Relaxed structures from a DFT study of the reaction O-H* + O-SiH2I* → (O)2SiH2* + HI (later ligand exchange; following O-H* + SiH2I2 → O-SiH2I* + HI; the grafted Si is bonded to one O of the surface) on hydroxylated α-Al2O3(0001), with 15.3 bridging OH per nm²

They can include metastable forms and reference structures, such as a clean host or a free molecule. Learned potentials proposed many of the starting structures, and made any amorphous part.

A slab (Al49H21O84Si), relaxed in r2SCAN+rVV10 with the first 35 atoms held:
155
Lattice="12.5758 0 0 -6.2879 10.891 0 0 0 22.5" pbc="T T F"
Al 0.001 0 6
Al 8.085 1.556 6
Al 3.594 3.112 6
Al -0.897 4.668 6
Al 7.187 6.224 6
Al 2.696 7.78 6
Al -1.796 9.335 6
O 11.002 0.59 6.137
O 1.299 1.069 6.137
O 3.871 1.453 6.137
O 6.511 2.146 6.137
O 9.383 2.625 6.137
O -0.621 3.009 6.137
O 2.019 3.702 6.137
O 4.892 4.181 6.137
O 7.464 4.565 6.137
O -2.472 5.258 6.137
O 0.401 5.737 6.137
O 2.972 6.121 6.137
O 5.612 6.814 6.137
O -4.091 7.293 6.137
O -1.519 7.677 6.137
O 1.121 8.369 6.137
O 3.994 8.848 6.137
O 6.565 9.233 6.137
O -3.37 9.925 6.137
O -0.498 10.404 6.137
O 2.074 10.788 6.137
Al 5.39 1.038 7.002
Al 0.899 2.594 7.002
Al 8.984 4.149 7.002
Al 4.492 5.705 7.002
Al 0.001 7.261 7.002
Al -4.49 8.817 7.002
Al 3.594 10.373 7.002
Al 2.696 0.519 7.282
Al 10.779 2.073 7.279
Al 6.289 3.63 7.281
Al 1.799 5.187 7.28
Al -2.695 6.743 7.279
Al 5.39 8.299 7.281
Al 0.9 9.855 7.281
O 4.278 0.068 8.284
O 6.789 0.561 8.279
O 9.597 0.933 8.277
O -0.214 1.62 8.278
O 2.298 2.117 8.284
O 5.108 2.491 8.284
O 7.866 3.177 8.282
O 10.377 3.67 8.272
O 0.617 4.046 8.281
O 3.377 4.728 8.285
O 5.889 5.223 8.278
O 8.697 5.6 8.275
O -1.115 6.289 8.277
O 1.4 6.782 8.28
O 4.205 7.151 8.281
O 6.973 7.847 8.274
O -3.088 8.342 8.275
O -0.279 8.712 8.282
O 2.474 9.399 8.281
O 4.992 9.894 8.275
O -4.772 10.271 8.278
Al -0.905 4.663 9.137
Al 7.186 6.226 9.143
Al 8.086 1.553 9.154
Al 3.599 3.105 9.161
Al 2.696 7.781 9.16
Al -1.792 9.337 9.153
Al -6.287 10.888 9.154
Al 5.392 1.038 9.62
Al 0.89 2.586 9.61
Al 8.972 4.148 9.609
Al 4.493 5.705 9.612
Al -0.001 7.27 9.605
Al -4.486 8.826 9.607
Al 3.59 10.37 9.613
O -0.638 3.232 10.442
O 5.809 6.707 10.45
O 8.315 7.191 10.448
O 8.36 0.12 10.463
O 11.188 0.477 10.463
O 1.115 0.969 10.471
O 3.875 1.683 10.475
O 6.691 2.039 10.476
O 9.191 2.52 10.463
O 2.206 3.587 10.481
O 4.691 4.086 10.493
O 7.461 4.793 10.464
O -2.295 5.15 10.456
O 0.202 5.64 10.458
O 2.957 6.315 10.469
O -1.515 7.903 10.459
O 1.313 8.227 10.491
O 3.804 8.735 10.45
O 6.571 9.466 10.452
O -3.176 9.817 10.468
O -0.67 10.295 10.472
Al 1.758 5.167 11.315
Al 2.702 0.52 11.392
Al 10.774 2.066 11.38
Al 6.287 3.645 11.399
Al -2.686 6.752 11.38
Al 5.405 8.316 11.379
Al 0.925 9.836 11.395
Al 12.556 0.019 11.735
Al 8.054 1.58 11.729
Al -0.957 4.683 11.703
Al 7.195 6.265 11.703
Al 2.716 7.763 11.748
Al -1.799 9.359 11.725
Al 3.574 3.146 11.757
O 0.58 4.199 12.513
O 6.947 0.428 12.617
O 9.599 1.104 12.562
O -0.429 1.547 12.622
O 2.452 1.992 12.619
H 0.324 2.161 12.634
O 5.119 2.676 12.587
O 7.65 3.11 12.629
O 10.509 3.554 12.597
O 6.028 5.17 12.592
O 8.718 5.772 12.559
O -1.319 6.207 12.618
H 4.645 6.462 12.619
O 4.291 7.365 12.557
O 6.805 7.788 12.589
O -2.93 8.229 12.603
H 7.553 8.407 12.617
O -0.257 8.851 12.568
O 2.294 9.295 12.619
O 5.124 9.784 12.578
O -4.76 10.438 12.561
O -2.205 10.875 12.632
H 4.838 0.596 12.657
H 8.408 3.719 12.658
O 3.15 4.617 12.729
H -0.582 6.837 12.654
H 3.061 9.893 12.654
O 1.716 6.59 12.764
H 7.344 0.151 13.446
H 2.836 1.692 13.446
H -1.687 3.274 13.432
H -2.555 7.948 13.441
H 5.376 9.409 13.425
H 9.783 1.329 13.473
H 5.309 2.914 13.493
H 0.659 4.361 13.458
H 6.351 4.939 13.466
H 8.874 6.039 13.465
H -0.079 9.092 13.477
H -4.6 10.648 13.48
Si 2.55 5.652 13.822
H 3.545 6.285 14.708
H 1.583 4.984 14.755

A slab (Al49H21O84Si), relaxed in r2SCAN+rVV10 with the first 35 atoms held:
155
Lattice="12.5758 0 0 -6.2879 10.891 0 0 0 22.5" pbc="T T F"
Al 0.001 0 6
Al 8.085 1.556 6
Al 3.594 3.112 6
Al -0.897 4.668 6
Al 7.187 6.224 6
Al 2.696 7.78 6
Al -1.796 9.335 6
O 11.002 0.59 6.137
O 1.299 1.069 6.137
O 3.871 1.453 6.137
O 6.511 2.146 6.137
O 9.383 2.625 6.137
O -0.621 3.009 6.137
O 2.019 3.702 6.137
O 4.892 4.181 6.137
O 7.464 4.565 6.137
O -2.472 5.258 6.137
O 0.401 5.737 6.137
O 2.972 6.121 6.137
O 5.612 6.814 6.137
O -4.091 7.293 6.137
O -1.519 7.677 6.137
O 1.121 8.369 6.137
O 3.994 8.848 6.137
O 6.565 9.233 6.137
O -3.37 9.925 6.137
O -0.498 10.404 6.137
O 2.074 10.788 6.137
Al 5.39 1.038 7.002
Al 0.899 2.594 7.002
Al 8.984 4.149 7.002
Al 4.492 5.705 7.002
Al 0.001 7.261 7.002
Al -4.49 8.817 7.002
Al 3.594 10.373 7.002
Al 2.694 0.519 7.281
Al 10.78 2.074 7.282
Al 6.289 3.63 7.28
Al 1.797 5.186 7.281
Al -2.694 6.742 7.28
Al 5.391 8.3 7.28
Al 0.901 9.856 7.28
O 4.278 0.068 8.283
O 6.787 0.56 8.281
O 9.599 0.935 8.277
O -0.216 1.625 8.283
O 2.296 2.118 8.281
O 5.107 2.493 8.283
O 7.867 3.175 8.282
O 10.381 3.667 8.282
O 0.611 4.048 8.287
O 3.378 4.729 8.28
O 5.889 5.222 8.279
O 8.699 5.597 8.277
O -1.115 6.289 8.284
O 1.399 6.78 8.28
O 4.209 7.155 8.273
O 6.972 7.844 8.274
O -3.09 8.337 8.275
O -0.286 8.713 8.277
O 2.48 9.403 8.274
O 4.995 9.898 8.275
O -4.772 10.269 8.276
Al 7.189 6.222 9.147
Al -1.798 9.335 9.146
Al 0.004 0 9.157
Al 8.088 1.555 9.153
Al 3.595 3.109 9.152
Al -0.909 4.664 9.164
Al 2.699 7.786 9.15
Al 5.389 1.038 9.617
Al 0.889 2.591 9.615
Al 8.975 4.145 9.618
Al 4.503 5.708 9.604
Al -0.004 7.271 9.6
Al -4.495 8.817 9.606
Al 3.601 10.377 9.611
O 2.988 6.333 10.445
O 8.304 7.18 10.445
O 1.312 8.259 10.448
O 8.364 0.128 10.455
O 11.188 0.483 10.468
O 1.113 0.962 10.462
O 3.868 1.683 10.462
O 6.685 2.036 10.478
O 9.193 2.521 10.473
O -0.612 3.238 10.491
O 2.19 3.608 10.476
O 4.68 4.089 10.495
O 7.451 4.783 10.463
O -2.287 5.135 10.472
O 0.193 5.638 10.474
O 5.807 6.703 10.452
O -1.518 7.892 10.471
O 3.818 8.742 10.45
O 6.568 9.459 10.455
O -3.177 9.81 10.455
O -0.675 10.289 10.474
Al 1.784 5.236 11.296
Al 2.699 0.506 11.375
Al 10.779 2.072 11.401
Al 6.275 3.637 11.406
Al -2.718 6.723 11.373
Al 5.411 8.298 11.405
Al 0.932 9.844 11.36
Al 12.553 0.008 11.735
Al 8.052 1.58 11.728
Al 3.559 3.15 11.734
Al 7.165 6.248 11.712
Al 2.765 7.793 11.733
Al -1.809 9.343 11.712
Al -0.905 4.686 11.767
O 6.936 0.414 12.606
O 9.591 1.104 12.574
O -0.429 1.528 12.637
O 2.432 1.97 12.566
O 5.089 2.674 12.587
O 7.637 3.098 12.635
O -2.04 3.55 12.624
O 6.006 5.147 12.593
O 8.684 5.746 12.553
O -1.406 6.194 12.646
O 1.621 6.669 12.552
O 4.273 7.376 12.591
O 6.805 7.777 12.597
O -2.962 8.227 12.576
H 7.559 8.388 12.608
O -0.265 8.806 12.599
O 2.279 9.313 12.594
O 5.121 9.776 12.579
O -4.76 10.427 12.554
O -2.205 10.857 12.624
H 4.826 0.591 12.654
H 0.333 2.126 12.672
H 8.384 3.721 12.666
O 0.585 4.309 12.726
O 3.028 4.588 12.747
H 4.479 6.442 12.732
H 0.817 7.185 12.673
H 3.033 9.926 12.655
H -0.813 6.942 12.765
H 7.352 0.143 13.428
H 2.755 1.708 13.431
H 5.349 9.417 13.439
H 9.765 1.348 13.482
H 5.257 2.929 13.494
H -1.649 3.28 13.459
H 6.325 4.92 13.468
H 8.878 5.973 13.461
H -2.697 7.992 13.466
H -0.127 9.187 13.469
H -4.597 10.633 13.473
Si 1.783 4.454 13.822
H 1.903 3.229 14.664
H 1.662 5.549 14.806

A slab (Al49H21O84Si), relaxed in r2SCAN+rVV10 with the first 35 atoms held:
155
Lattice="12.5758 0 0 -6.2879 10.891 0 0 0 22.5" pbc="T T F"
Al 0.001 0 6
Al 8.085 1.556 6
Al 3.594 3.112 6
Al -0.897 4.668 6
Al 7.187 6.224 6
Al 2.696 7.78 6
Al -1.796 9.335 6
O 11.002 0.59 6.137
O 1.299 1.069 6.137
O 3.871 1.453 6.137
O 6.511 2.146 6.137
O 9.383 2.625 6.137
O -0.621 3.009 6.137
O 2.019 3.702 6.137
O 4.892 4.181 6.137
O 7.464 4.565 6.137
O -2.472 5.258 6.137
O 0.401 5.737 6.137
O 2.972 6.121 6.137
O 5.612 6.814 6.137
O -4.091 7.293 6.137
O -1.519 7.677 6.137
O 1.121 8.369 6.137
O 3.994 8.848 6.137
O 6.565 9.233 6.137
O -3.37 9.925 6.137
O -0.498 10.404 6.137
O 2.074 10.788 6.137
Al 5.39 1.038 7.002
Al 0.899 2.594 7.002
Al 8.984 4.149 7.002
Al 4.492 5.705 7.002
Al 0.001 7.261 7.002
Al -4.49 8.817 7.002
Al 3.594 10.373 7.002
Al 2.695 0.519 7.281
Al 10.777 2.074 7.282
Al 6.291 3.63 7.282
Al 1.798 5.187 7.281
Al -2.694 6.742 7.279
Al 5.391 8.298 7.28
Al 0.9 9.856 7.281
O 4.276 0.072 8.285
O 6.787 0.56 8.28
O 9.595 0.929 8.28
O -0.215 1.62 8.277
O 2.298 2.117 8.283
O 5.107 2.492 8.286
O 7.868 3.175 8.28
O 10.382 3.669 8.276
O 0.615 4.047 8.285
O 3.378 4.73 8.284
O 5.891 5.223 8.277
O 8.702 5.598 8.275
O -1.116 6.292 8.279
O 1.4 6.786 8.28
O 4.207 7.153 8.28
O 6.975 7.844 8.274
O -3.087 8.342 8.274
O -0.28 8.716 8.283
O 2.473 9.398 8.278
O 4.99 9.89 8.274
O -4.774 10.27 8.275
Al 7.193 6.22 9.145
Al -1.793 9.34 9.148
Al 6.284 10.887 9.147
Al 8.085 1.553 9.16
Al 3.598 3.109 9.157
Al -0.905 4.667 9.154
Al 2.696 7.784 9.153
Al 5.394 1.044 9.62
Al 0.887 2.589 9.605
Al 8.982 4.141 9.616
Al 4.503 5.707 9.608
Al -0.006 7.275 9.607
Al -4.488 8.816 9.604
Al 3.586 10.369 9.617
O 5.814 6.704 10.449
O 8.321 7.185 10.449
O 6.568 9.455 10.446
O 8.351 0.097 10.468
O 11.191 0.47 10.46
O 1.116 0.965 10.463
O 3.869 1.692 10.482
O 6.695 2.033 10.477
O 9.197 2.512 10.461
O -0.623 3.223 10.462
O 2.207 3.595 10.476
O 4.699 4.088 10.492
O 7.466 4.789 10.461
O -2.283 5.14 10.465
O 0.2 5.65 10.455
O 2.964 6.324 10.455
O -1.515 7.911 10.466
O 1.301 8.235 10.502
O 3.794 8.736 10.456
O -3.182 9.82 10.457
O -0.679 10.304 10.478
Al 1.763 5.198 11.292
Al 2.695 0.526 11.37
Al 10.782 2.056 11.415
Al 6.303 3.634 11.402
Al -2.677 6.741 11.384
Al 5.405 8.303 11.388
Al 0.904 9.839 11.404
Al 8.092 1.568 11.735
Al 3.586 3.174 11.748
Al -0.931 4.664 11.739
Al 7.199 6.256 11.707
Al 2.735 7.758 11.734
Al -1.827 9.365 11.712
Al 6.269 10.872 11.716
O -4.747 10.443 12.539
O 4.058 0.013 12.619
O 6.96 0.437 12.629
H 4.805 0.635 12.638
O 9.622 1.14 12.602
O -0.408 1.49 12.634
O 2.39 2.046 12.611
O 5.107 2.668 12.592
O 7.658 3.099 12.619
O 10.53 3.532 12.594
O 0.639 4.327 12.558
O 6.037 5.155 12.592
O 8.726 5.765 12.558
O -1.317 6.205 12.615
O 4.296 7.369 12.554
O 6.809 7.782 12.589
O -2.942 8.23 12.603
H 7.568 8.386 12.613
O -0.31 8.912 12.636
O 2.29 9.28 12.633
O 5.116 9.782 12.559
H 9.829 0.196 12.684
H 0.449 1.93 12.657
H 8.416 3.705 12.668
O 3.146 4.628 12.723
H 4.611 6.458 12.66
H -0.566 6.811 12.7
H 1.009 3.468 12.776
O 1.709 6.616 12.751
H -2.552 7.945 13.433
H 5.292 9.437 13.436
H 7.378 0.278 13.479
H 2.74 1.748 13.456
H 5.296 2.926 13.494
H -1.803 3.203 13.463
H 6.354 4.93 13.469
H 8.892 6.005 13.469
H 1.93 8.998 13.476
H -0.316 9.383 13.472
H -4.571 10.56 13.471
Si 2.442 5.603 13.829
H 3.459 6.286 14.666
H 1.537 4.949 14.802
